Relaxed structures from a DFT study of an N vacancy near the interface of Si3N4 on Si(111)

They can include metastable forms and reference structures, such as a clean host or a free molecule. Learned potentials proposed many of the starting structures, and made any amorphous part.

A periodic cell (H25N82Si172, charge +1), relaxed in HSE06:
279
Lattice="11.5491 0 0 0 13.3358 0 -0.9832 0.6514 26.3475" pbc="T T T"
Si 1.606 3.383 0.502
Si 7.453 6.502 0.536
Si 11.154 6.676 0.497
Si 3.621 6.92 0.568
Si 1.76 10.179 0.629
Si 11.212 0.302 0.723
Si 5.281 3.603 0.72
Si 5.686 10.178 0.658
Si 3.489 0.178 0.752
Si 9.312 10.227 0.915
Si 9.356 3.372 0.964
Si 7.476 0.173 1.147
Si 1.655 5.681 1.198
Si 11.308 8.996 1.263
Si 7.471 8.851 1.398
Si 3.674 9.104 1.429
Si 1.569 12.39 1.477
Si 5.461 12.378 1.512
Si 3.487 2.373 1.562
Si 7.269 2.473 1.59
Si 9.35 5.642 1.623
Si 5.444 5.761 1.552
Si 11.325 2.401 1.71
Si 9.425 12.412 1.791
Si 1.685 5.69 3.678
Si 11.333 9.017 3.712
Si 7.455 8.985 3.794
Si 3.64 9.059 3.796
Si 3.563 2.387 3.908
Si 7.396 2.423 3.931
Si 5.517 5.747 3.906
Si 1.636 12.398 3.851
Si 5.489 12.4 3.86
Si 11.311 2.382 4.02
Si 9.372 5.702 3.952
Si 9.433 12.392 4.072
Si 1.702 7.91 4.531
Si 3.575 4.614 4.643
Si 9.409 7.949 4.613
Si 3.577 11.274 4.6
Si 7.428 11.252 4.591
Si 1.676 1.256 4.737
Si 5.493 1.281 4.689
Si 9.336 1.306 4.74
Si 7.427 4.623 4.719
Si 11.336 4.623 4.667
Si 5.526 7.961 4.67
Si 11.34 11.213 4.677
Si 1.71 7.92 6.928
Si 3.606 11.286 6.945
Si 5.525 1.291 7.045
Si -0.237 4.607 7.03
Si 3.601 4.599 7.029
Si 9.4 7.947 6.977
Si 5.528 7.962 7.02
Si -0.22 11.277 7.017
Si 7.425 11.287 6.964
Si 1.689 1.276 7.083
Si 9.349 1.287 7.089
Si 7.457 4.617 7.061
Si 1.707 10.158 7.713
Si 9.364 10.183 7.701
Si -0.215 6.829 7.758
Si 3.618 6.813 7.792
Si 7.456 6.85 7.774
Si 5.512 10.192 7.783
Si -0.251 13.518 7.834
Si 3.622 13.48 7.795
Si 1.669 3.508 7.86
Si 5.546 3.511 7.865
Si 9.372 3.498 7.869
Si 7.418 13.496 7.86
Si 1.713 10.205 10.037
Si 9.37 10.191 10.024
Si -0.202 6.822 10.107
Si 7.452 6.846 10.119
Si 5.517 10.194 10.142
Si 3.646 13.48 10.133
Si 1.661 3.519 10.237
Si 9.359 3.477 10.248
Si 3.649 6.793 10.159
Si -0.24 13.561 10.206
Si 5.592 3.515 10.257
Si 7.416 13.495 10.255
Si -0.227 9.091 10.685
Si 3.63 2.374 10.85
Si 3.58 9.035 10.814
Si 7.465 9.077 10.828
Si 9.38 5.74 10.859
Si 1.707 12.422 10.893
Si 9.388 12.379 10.875
Si 1.716 5.754 11.013
Si -0.267 2.442 11.128
Si 5.589 5.745 11.076
Si 5.49 12.365 11.088
Si 7.462 2.351 11.191
Si -0.237 9.103 12.966
Si 3.503 9.064 13.121
Si 7.438 9.096 13.148
Si 3.644 2.382 13.154
Si 9.402 5.807 13.178
Si 9.397 12.355 13.197
Si 1.685 12.514 13.239
Si 1.822 5.799 13.406
Si 5.671 5.795 13.511
Si 5.418 12.294 13.512
Si -0.297 2.564 13.57
Si 7.488 2.289 13.69
Si 9.413 8.054 13.834
Si -0.182 11.275 13.878
Si 1.567 8.071 14.033
Si 5.465 8.146 14.004
Si 7.474 11.257 14.01
Si 1.698 1.445 14.082
Si 3.76 4.536 14.071
Si 3.387 11.145 14.137
Si -0.215 5.013 14.188
Si 9.536 1.046 14.336
Si 5.322 1.16 14.331
Si 7.679 4.661 14.339
N 9.757 8.211 15.537
H 7.636 11.074 15.485
N 5.389 8.774 15.622
N 0.127 11.211 15.62
N 3.851 3.974 15.718
N 1.984 1.681 15.796
H 6.639 2.484 15.829
N -0.494 5.826 15.811
N 1.093 8.431 15.75
N 2.989 10.508 15.776
H 9.455 9.097 15.928
N 9.816 13.55 15.896
N 4.749 1.132 16.058
N 8.118 4.836 16.069
H 6.216 8.592 16.183
Si 3.481 2.323 16.298
Si -0.356 7.6 16.261
Si 1.332 10.116 16.292
H 1.56 1.02 16.451
H -0.391 3 16.639
Si 4.267 9.631 16.602
Si 9.794 4.968 16.659
Si -0.611 12.352 16.68
N 6.776 2.495 16.837
N 10.242 3.322 16.923
Si 8.744 13.284 17.234
Si 7.192 4.052 17.331
Si 4.08 4.526 17.321
N 7.011 13.02 17.311
Si 5.877 1.133 17.41
H 2.978 7.792 17.436
H 8.325 7.761 17.404
H 2.007 5.455 17.636
H 3.492 12.397 17.582
N 5.745 5.109 17.744
N 3.521 8.59 17.735
N 5.174 10.589 17.695
N 9.623 11.836 17.677
N 0.607 13.053 17.744
N 3.516 2.984 17.886
N -0.6 8.111 17.965
N 0.988 10.41 17.992
N 2.924 5.568 18.053
Si 6.604 11.452 18.094
H 0.226 0.518 18.241
N 9.664 5.754 18.163
Si 9.394 7.402 18.349
Si 9.624 2.673 18.38
N 9.271 1.013 18.466
N 3.197 12.172 18.526
N 7.767 10.226 18.588
N 8.138 3.633 18.711
Si 1.529 11.93 18.71
N 5.097 1.396 19.047
H 10.059 5.303 18.979
Si 6.121 6.267 18.956
N 6.021 7.938 18.954
Si 0.102 9.32 18.991
Si 9.18 11.088 19.133
Si 4.351 8.41 19.203
Si 4.426 11.163 19.204
H 0.126 3.402 19.282
Si 3.814 2.583 19.496
N -0.653 2.816 19.545
N 5.885 12.021 19.544
H 7.244 0.979 19.568
Si 7.332 8.905 19.634
Si 3.024 5.574 19.78
N 8.625 7.786 19.797
Si 8.597 0.566 19.989
H 1.838 1.442 19.954
N 10.368 10.112 19.967
N 3.7 7.126 20.099
N 4.144 9.775 20.25
Si 5.559 13.555 20.199
N 4.096 4.216 20.286
Si 7.792 4.229 20.263
N 1.194 8.989 20.312
N 8.485 12.203 20.288
N 6.622 5.539 20.357
N 1.48 11.949 20.445
N 2.464 2.05 20.475
N 1.517 6.086 20.559
H 9.01 7.677 20.726
Si 2.175 7.679 20.819
N 9.298 4.527 20.961
Si 10.32 3.097 21.131
N 9.073 1.77 21.16
N 7.056 9.526 21.204
N 4.328 12.903 21.247
N 6.763 3.32 21.313
Si 5.514 4.506 21.301
Si 1.326 10.46 21.359
N 6.473 0.691 21.607
Si 7.583 11.241 21.601
Si 2.736 12.484 21.623
Si 10.177 9.974 21.735
N 0.381 3.875 21.816
Si 7.546 1.956 21.998
Si 0.689 5.534 21.953
Si 3.748 9.586 22.021
Si 2.042 2.014 22.202
N 2.727 10.892 22.318
N 2.679 8.227 22.355
Si 9.402 5.069 22.539
N 0.096 10.383 22.486
N 8.994 10.978 22.484
N -0.801 6.14 22.595
Si 6.532 8.583 22.65
Si 5.446 13.07 22.562
N 9.607 8.579 22.749
N 2.405 13.706 22.721
N 5.18 5.098 22.913
N 6.408 11.717 22.859
H 2.649 5.504 23.128
N 5.02 9.328 23.076
N 0.569 1.902 23.198
N 3.323 2.716 23.246
N 9.909 3.548 23.311
N 8.047 5.64 23.315
N 1.718 5.871 23.307
Si 0.076 3.51 23.507
Si 6.442 6.271 23.487
N 7.782 1.871 23.681
Si 10.498 7.43 23.694
Si 8.849 9.798 23.738
Si 1.968 7.533 23.788
Si 3.281 1.078 24.001
Si 4.383 3.884 24.016
Si 5.9 10.502 23.99
N 4.937 13.858 24.004
N 7.244 9.406 24.078
N 0.424 8.194 24.152
Si 0.137 9.925 24.158
Si 6.32 1.498 24.556
Si 9.107 2.632 24.567
N 5.585 2.975 24.84
N 10.103 10.125 24.849
Si 0.567 1.694 24.902
H 1.947 11.22 24.92
Si 8.361 5.708 25.026
H 3.884 8.044 24.957
H 4.944 12.16 25.127
N 0.591 3.482 25.167
H 6.277 3.63 25.2
N 9.7 6.852 25.17
N 2.972 7.653 25.171
N 1.064 10.842 25.235
N 10.331 1.452 25.339
H 3.419 5.607 25.341
N 6.756 6.428 25.258
H 10.034 11.041 25.27
N 5.051 11.16 25.303
N 2.151 0.99 25.362
N 3.88 4.707 25.412
N 8.564 4.025 25.552
H 7.648 13.314 25.603
H 8.121 11.252 25.825
N 7.036 0.741 25.858

A periodic cell (H25N82Si172, net moment 1 μB), relaxed in HSE06:
279
Lattice="11.5491 0 0 0 13.3358 0 -0.9832 0.6514 26.3475" pbc="T T T"
Si 1.602 3.385 0.495
Si 7.447 6.5 0.52
Si 11.145 6.674 0.487
Si 3.614 6.918 0.559
Si 1.757 10.179 0.624
Si 5.682 10.178 0.649
Si 11.213 0.306 0.724
Si 5.276 3.602 0.705
Si 3.487 0.18 0.756
Si 9.306 10.23 0.911
Si 9.344 3.378 0.974
Si 7.477 0.177 1.144
Si 1.648 5.682 1.194
Si 11.302 8.996 1.25
Si 7.466 8.85 1.392
Si 3.67 9.102 1.423
Si 5.439 5.76 1.542
Si 1.567 12.39 1.477
Si 5.462 12.379 1.506
Si 3.484 2.377 1.561
Si 7.259 2.474 1.594
Si 9.341 5.647 1.622
Si 11.319 2.405 1.709
Si 9.424 12.414 1.79
Si 1.68 5.691 3.674
Si 11.329 9.018 3.705
Si 7.451 8.986 3.789
Si 3.638 9.06 3.791
Si 3.561 2.391 3.907
Si 7.391 2.424 3.933
Si 5.514 5.749 3.899
Si 1.635 12.399 3.85
Si 5.489 12.402 3.855
Si 11.308 2.385 4.019
Si 9.367 5.707 3.951
Si 9.432 12.393 4.07
Si 1.699 7.912 4.529
Si 3.572 4.618 4.643
Si 9.406 7.954 4.615
Si 3.577 11.276 4.597
Si 7.426 11.253 4.59
Si 1.674 1.259 4.737
Si 5.49 1.282 4.692
Si 9.334 1.307 4.741
Si 7.423 4.626 4.719
Si 11.331 4.627 4.666
Si 5.524 7.962 4.667
Si 11.338 11.213 4.677
Si 1.709 7.921 6.927
Si 3.607 11.288 6.942
Si 5.524 1.293 7.048
Si -0.239 4.61 7.029
Si 3.6 4.602 7.029
Si 5.526 7.963 7.019
Si 9.398 7.95 6.979
Si -0.22 11.278 7.017
Si 7.424 11.289 6.964
Si 1.688 1.278 7.083
Si 9.348 1.289 7.089
Si 7.454 4.62 7.061
Si 1.709 10.159 7.711
Si 9.363 10.186 7.704
Si -0.217 6.832 7.759
Si 3.618 6.815 7.797
Si 7.452 6.852 7.778
Si 5.512 10.194 7.784
Si -0.252 13.52 7.837
Si 3.621 13.481 7.797
Si 1.668 3.511 7.862
Si 5.544 3.513 7.869
Si 9.37 3.5 7.871
Si 7.417 13.498 7.864
Si 1.718 10.205 10.034
Si 9.37 10.194 10.026
Si -0.203 6.824 10.108
Si 7.448 6.846 10.124
Si 5.518 10.198 10.144
Si 3.647 13.481 10.135
Si 1.661 3.522 10.239
Si 9.359 3.479 10.25
Si 3.651 6.794 10.165
Si -0.239 13.563 10.208
Si 5.592 3.517 10.262
Si 7.417 13.499 10.26
Si -0.224 9.094 10.683
Si 3.584 9.036 10.819
Si 7.465 9.079 10.831
Si 3.63 2.375 10.854
Si 9.378 5.743 10.862
Si 1.709 12.42 10.892
Si 9.39 12.381 10.881
Si 1.715 5.757 11.018
Si -0.267 2.445 11.134
Si 5.587 5.744 11.094
Si 5.491 12.369 11.096
Si 7.463 2.354 11.199
Si -0.231 9.108 12.962
Si 3.512 9.066 13.128
Si 3.643 2.381 13.158
Si 9.399 5.814 13.179
Si 7.436 9.098 13.15
Si 9.401 12.361 13.203
Si 1.69 12.506 13.237
Si 1.823 5.803 13.41
Si 5.67 5.785 13.536
Si 5.42 12.304 13.522
Si -0.296 2.572 13.575
Si 7.492 2.299 13.7
Si 9.418 8.064 13.827
Si -0.178 11.276 13.881
Si 1.572 8.077 14.034
Si 5.469 8.14 14.014
Si 7.476 11.261 14.01
Si 1.695 1.435 14.076
Si 3.748 4.528 14.091
Si 3.396 11.144 14.149
Si -0.22 5.029 14.194
Si 9.539 1.054 14.343
Si 5.324 1.173 14.344
Si 7.695 4.67 14.366
N 9.771 8.234 15.519
H 7.641 11.075 15.482
N 5.396 8.768 15.628
N 0.139 11.219 15.618
N 3.798 3.951 15.725
N 1.1 8.441 15.742
N 1.978 1.637 15.787
H 6.682 2.464 15.836
N -0.496 5.841 15.803
N 3.001 10.503 15.782
H 9.436 9.094 15.935
N 9.818 13.547 15.893
N 4.754 1.144 16.066
N 8.143 4.841 16.079
H 6.203 8.549 16.205
Si 3.456 2.308 16.312
Si -0.352 7.616 16.261
Si 1.342 10.121 16.297
H 1.552 0.972 16.438
Si 4.276 9.62 16.62
H -0.363 3.002 16.669
Si 9.82 4.963 16.684
Si -0.606 12.354 16.684
N 6.826 2.48 16.842
N 10.241 3.297 16.881
Si 8.745 13.284 17.235
Si 7.166 4.08 17.332
Si 4.064 4.509 17.336
N 7.013 13.019 17.318
Si 5.891 1.147 17.416
H 8.396 7.738 17.389
H 3.014 7.77 17.454
H 3.505 12.4 17.597
N 5.702 5.045 17.702
H 1.981 5.429 17.668
N 5.179 10.602 17.69
N 9.628 11.837 17.673
N 0.612 13.057 17.746
N 3.541 8.579 17.754
N 3.46 2.961 17.895
N -0.593 8.136 17.952
N 0.994 10.421 17.992
N 2.907 5.562 18.057
Si 6.607 11.454 18.104
H 0.235 0.528 18.236
N 9.84 5.74 18.194
Si 9.61 2.674 18.35
Si 9.425 7.365 18.367
N 9.279 1.01 18.464
N 3.204 12.168 18.537
N 7.773 10.233 18.588
N 8.153 3.646 18.7
Si 1.536 11.936 18.716
Si 6.465 6.267 18.777
N 6.037 7.935 18.969
Si 0.102 9.329 18.988
N 5.101 1.405 19.051
H 9.891 5.223 19.06
Si 9.181 11.091 19.131
H 0.093 3.466 19.232
Si 4.39 8.364 19.223
Si 4.43 11.144 19.205
Si 3.797 2.584 19.501
N -0.645 2.829 19.497
H 7.253 0.995 19.571
Si 7.33 8.895 19.62
N 5.883 12.018 19.557
Si 3.032 5.583 19.78
N 8.656 7.803 19.801
H 1.76 1.524 19.943
Si 8.604 0.572 19.988
N 10.374 10.129 19.967
N 3.665 7.137 20.124
Si 5.561 13.56 20.2
N 4.071 4.204 20.293
Si 7.767 4.244 20.252
N 6.595 5.526 20.322
N 1.183 9 20.315
N 4.148 9.763 20.251
N 8.489 12.209 20.284
N 2.45 2.03 20.489
N 1.48 11.956 20.451
N 1.5 6.086 20.555
H 9.02 7.682 20.736
Si 2.158 7.68 20.816
N 9.288 4.519 20.954
Si 10.324 3.108 21.075
N 9.093 1.775 21.159
N 7.066 9.528 21.199
N 6.758 3.318 21.311
Si 5.511 4.528 21.259
N 4.329 12.931 21.258
Si 1.327 10.462 21.361
N 6.492 0.686 21.608
Si 7.578 11.241 21.59
Si 2.742 12.485 21.625
Si 10.175 9.986 21.731
N 0.343 3.877 21.803
Si 0.667 5.536 21.934
Si 7.553 1.968 21.99
Si 3.744 9.577 22.009
Si 2.051 1.99 22.208
N 2.733 10.893 22.315
N 2.651 8.236 22.361
Si 9.397 5.062 22.533
N 0.094 10.39 22.491
N 8.99 10.99 22.483
N -0.819 6.15 22.58
Si 6.533 8.581 22.633
Si 5.455 13.076 22.564
N 9.604 8.59 22.749
N 2.404 13.689 22.747
N 5.175 5.095 22.9
N 6.4 11.711 22.855
H 2.621 5.493 23.125
N 5.016 9.314 23.069
N 0.576 1.909 23.199
N 3.329 2.704 23.248
N 8.04 5.635 23.309
N 1.69 5.862 23.304
N 9.905 3.578 23.356
Si 0.066 3.513 23.498
Si 6.433 6.268 23.461
N 7.789 1.878 23.679
Si 10.485 7.431 23.685
Si 8.841 9.806 23.732
Si 1.948 7.527 23.781
Si 3.291 1.074 24.01
Si 4.39 3.886 23.999
Si 5.891 10.492 23.978
N 4.949 13.857 24.014
N 7.24 9.404 24.073
N 0.407 8.192 24.162
Si 0.126 9.923 24.155
Si 6.328 1.508 24.553
Si 9.101 2.644 24.577
N 5.588 2.982 24.841
Si 0.574 1.703 24.902
H 3.871 8.026 24.943
N 10.094 10.135 24.851
H 1.937 11.221 24.911
Si 8.347 5.706 25.014
H 4.943 12.154 25.117
N 0.597 3.485 25.166
H 6.283 3.639 25.189
N 6.745 6.428 25.247
N 9.688 6.849 25.166
N 2.957 7.643 25.165
N 1.059 10.839 25.234
N 10.335 1.459 25.347
H 3.411 5.601 25.329
H 10.03 11.062 25.25
N 5.047 11.155 25.297
N 2.155 0.994 25.371
N 3.875 4.703 25.401
N 8.539 4.029 25.568
H 7.659 13.332 25.603
H 8.109 11.26 25.825
N 7.049 0.76 25.861

A periodic cell (H25N82Si172, charge -1), relaxed in HSE06:
279
Lattice="11.5491 0 0 0 13.3358 0 -0.9832 0.6514 26.3475" pbc="T T T"
Si 1.607 3.379 0.493
Si 7.447 6.495 0.514
Si 11.144 6.669 0.484
Si 3.616 6.913 0.551
Si 1.762 10.176 0.618
Si 5.689 10.174 0.639
Si 11.221 0.305 0.73
Si 5.277 3.595 0.703
Si 3.493 0.177 0.761
Si 9.309 10.226 0.909
Si 9.338 3.379 0.99
Si 7.485 0.177 1.144
Si 1.65 5.678 1.19
Si 11.306 8.993 1.242
Si 7.47 8.846 1.389
Si 3.676 9.098 1.416
Si 5.44 5.755 1.539
Si 1.573 12.385 1.48
Si 5.47 12.375 1.502
Si 3.486 2.373 1.567
Si 7.257 2.47 1.603
Si 9.34 5.649 1.627
Si 11.32 2.405 1.713
Si 9.431 12.409 1.791
Si 1.684 5.686 3.672
Si 11.333 9.014 3.702
Si 7.455 8.984 3.787
Si 3.643 9.056 3.785
Si 3.565 2.386 3.911
Si 7.393 2.42 3.939
Si 5.517 5.745 3.896
Si 1.64 12.394 3.852
Si 5.496 12.398 3.852
Si 11.312 2.382 4.022
Si 9.369 5.706 3.954
Si 9.437 12.389 4.071
Si 1.704 7.907 4.525
Si 3.577 4.614 4.646
Si 9.409 7.952 4.617
Si 7.431 11.249 4.593
Si 3.584 11.271 4.595
Si 1.678 1.254 4.74
Si 5.494 1.277 4.697
Si 9.338 1.303 4.744
Si 7.426 4.623 4.723
Si 11.334 4.624 4.669
Si 5.528 7.958 4.666
Si 11.343 11.208 4.678
Si 1.715 7.915 6.922
Si 3.615 11.283 6.939
Si -0.235 4.605 7.032
Si 3.607 4.597 7.032
Si 9.399 7.947 6.981
Si 5.532 7.96 7.018
Si -0.214 11.273 7.017
Si 7.43 11.287 6.966
Si 1.694 1.273 7.085
Si 5.53 1.288 7.052
Si 9.352 1.285 7.092
Si 7.458 4.615 7.065
Si 1.716 10.153 7.706
Si 9.368 10.183 7.707
Si -0.212 6.829 7.756
Si 3.624 6.811 7.798
Si 7.454 6.847 7.785
Si 5.518 10.191 7.788
Si -0.247 13.515 7.84
Si 3.627 13.475 7.799
Si 1.673 3.507 7.864
Si 5.551 3.508 7.878
Si 9.374 3.495 7.877
Si 7.422 13.495 7.873
Si 1.727 10.196 10.027
Si 9.376 10.191 10.029
Si -0.199 6.821 10.102
Si 7.448 6.838 10.133
Si 5.526 10.196 10.147
Si 3.654 13.476 10.135
Si 1.669 3.516 10.241
Si 3.659 6.788 10.167
Si -0.234 13.558 10.211
Si 5.603 3.509 10.272
Si 9.361 3.472 10.257
Si 7.424 13.501 10.27
Si -0.215 9.09 10.678
Si 3.593 9.031 10.82
Si 7.472 9.074 10.834
Si 3.638 2.367 10.859
Si 9.384 5.738 10.861
Si 1.715 12.41 10.883
Si 9.395 12.377 10.888
Si 1.718 5.755 11.011
Si -0.26 2.441 11.138
Si 5.587 5.734 11.113
Si 5.498 12.368 11.104
Si 7.471 2.35 11.23
Si -0.223 9.102 12.955
Si 3.527 9.063 13.128
Si 3.653 2.363 13.162
Si 9.398 5.808 13.176
Si 7.442 9.092 13.153
Si 9.406 12.364 13.212
Si 1.695 12.488 13.222
Si 1.823 5.804 13.396
Si 5.429 12.312 13.533
Si -0.284 2.571 13.579
Si 5.664 5.764 13.562
Si 7.495 2.301 13.749
Si 9.428 8.059 13.819
Si -0.174 11.268 13.879
Si 1.584 8.078 14.028
Si 5.477 8.125 14.018
Si 7.48 11.257 14.013
Si 1.699 1.407 14.062
Si 3.72 4.507 14.097
Si 3.408 11.141 14.148
Si -0.215 5.035 14.191
Si 9.548 1.059 14.354
Si 5.343 1.179 14.37
Si 7.708 4.673 14.389
N 9.798 8.247 15.499
H 7.645 11.075 15.486
N 5.412 8.764 15.624
N 0.156 11.218 15.612
N 3.678 3.92 15.72
N 1.118 8.444 15.731
N 1.981 1.547 15.772
N -0.477 5.848 15.792
N 3.018 10.5 15.778
H 6.456 2.72 15.912
H 9.426 9.079 15.939
N 9.836 13.543 15.891
N 4.772 1.167 16.081
N 8.164 4.9 16.067
H 6.192 8.496 16.22
Si 3.42 2.273 16.323
Si -0.336 7.622 16.255
Si 1.359 10.12 16.294
H 1.551 0.879 16.416
Si 4.298 9.62 16.621
H -0.369 3.009 16.669
Si 9.828 4.972 16.673
Si -0.593 12.348 16.682
N 10.221 3.289 16.838
N 6.751 2.657 16.881
Si 8.764 13.289 17.238
Si 3.933 4.5 17.33
N 7.031 13.069 17.328
Si 5.921 1.25 17.429
Si 7.144 4.312 17.423
H 8.444 7.746 17.37
H 3.024 7.777 17.452
H 3.528 12.415 17.612
N 5.516 5.082 17.668
N 5.2 10.619 17.674
N 9.638 11.831 17.663
N 0.626 13.048 17.741
H 1.81 5.367 17.762
N 3.569 8.575 17.75
N 3.373 2.924 17.904
N -0.576 8.135 17.938
N 1.007 10.419 17.987
N 2.761 5.523 18.073
Si 6.62 11.484 18.102
H 0.265 0.534 18.218
N 9.949 5.723 18.2
Si 9.597 2.681 18.324
Si 9.443 7.335 18.359
N 9.318 1.005 18.464
N 3.218 12.158 18.542
N 7.778 10.245 18.587
N 8.175 3.618 18.722
Si 6.529 6.213 18.685
Si 1.549 11.935 18.717
H 9.685 5.177 19.005
N 6.069 7.915 18.959
Si 0.111 9.324 18.978
N 5.102 1.432 19.068
Si 9.189 11.091 19.124
H 0.024 3.592 19.183
Si 4.432 8.331 19.214
Si 4.447 11.13 19.195
N -0.625 2.861 19.447
Si 3.771 2.576 19.503
H 7.277 1.017 19.572
Si 7.345 8.878 19.601
N 5.887 12.028 19.559
Si 3.009 5.571 19.776
N 8.695 7.814 19.79
H 1.594 1.853 19.925
Si 8.626 0.581 19.984
N 10.389 10.136 19.961
N 3.654 7.124 20.102
Si 7.75 4.253 20.246
N 4.171 9.746 20.239
Si 5.568 13.575 20.199
N 4.044 4.193 20.296
N 6.563 5.518 20.311
N 1.19 9.001 20.31
N 8.502 12.215 20.277
N 1.486 11.953 20.45
N 2.419 2 20.501
N 1.49 6.091 20.571
H 9.047 7.676 20.725
Si 2.162 7.676 20.805
Si 10.327 3.128 21.018
N 9.274 4.517 20.969
N 9.123 1.779 21.162
Si 5.5 4.529 21.242
N 7.084 9.521 21.189
N 6.754 3.314 21.32
N 4.337 12.962 21.266
Si 1.338 10.459 21.353
N 6.519 0.68 21.608
Si 7.585 11.238 21.574
Si 2.752 12.488 21.615
Si 10.185 9.988 21.721
N 0.314 3.877 21.799
Si 0.654 5.535 21.935
Si 7.57 1.977 21.984
Si 3.756 9.567 21.991
Si 2.057 1.957 22.216
N 2.752 10.888 22.298
N 2.657 8.229 22.355
Si 9.397 5.052 22.544
N 0.105 10.389 22.487
N 8.998 10.993 22.475
N -0.826 6.152 22.585
Si 6.545 8.575 22.616
Si 5.474 13.079 22.56
N 9.614 8.595 22.749
N 6.404 11.702 22.845
N 2.411 13.664 22.77
N 5.165 5.085 22.902
H 2.611 5.483 23.119
N 5.025 9.302 23.058
N 0.583 1.905 23.205
N 3.339 2.682 23.254
N 8.035 5.628 23.314
N 1.682 5.851 23.309
N 9.908 3.608 23.415
Si 6.427 6.259 23.446
Si 0.06 3.507 23.496
N 7.802 1.881 23.681
Si 10.485 7.431 23.685
Si 8.846 9.81 23.722
Si 1.95 7.521 23.771
Si 3.307 1.06 24.017
Si 4.395 3.876 23.996
Si 5.896 10.482 23.963
N 4.968 13.849 24.021
N 7.247 9.4 24.065
Si 0.129 9.92 24.149
N 0.411 8.189 24.165
Si 6.342 1.51 24.55
Si 9.101 2.651 24.593
N 5.594 2.978 24.85
N 10.097 10.14 24.848
Si 0.587 1.704 24.906
H 3.875 8.013 24.935
H 1.935 11.229 24.903
Si 8.339 5.704 25.014
H 4.951 12.146 25.105
N 0.613 3.479 25.169
H 6.292 3.639 25.188
N 6.739 6.428 25.246
N 9.683 6.848 25.169
N 2.96 7.636 25.159
N 1.063 10.837 25.231
H 10.038 11.072 25.237
H 3.402 5.583 25.327
N 5.056 11.146 25.289
N 2.165 0.988 25.38
N 10.343 1.461 25.36
N 3.871 4.688 25.403
N 8.518 4.03 25.59
H 7.671 13.338 25.606
H 8.11 11.258 25.825
N 7.067 0.77 25.865
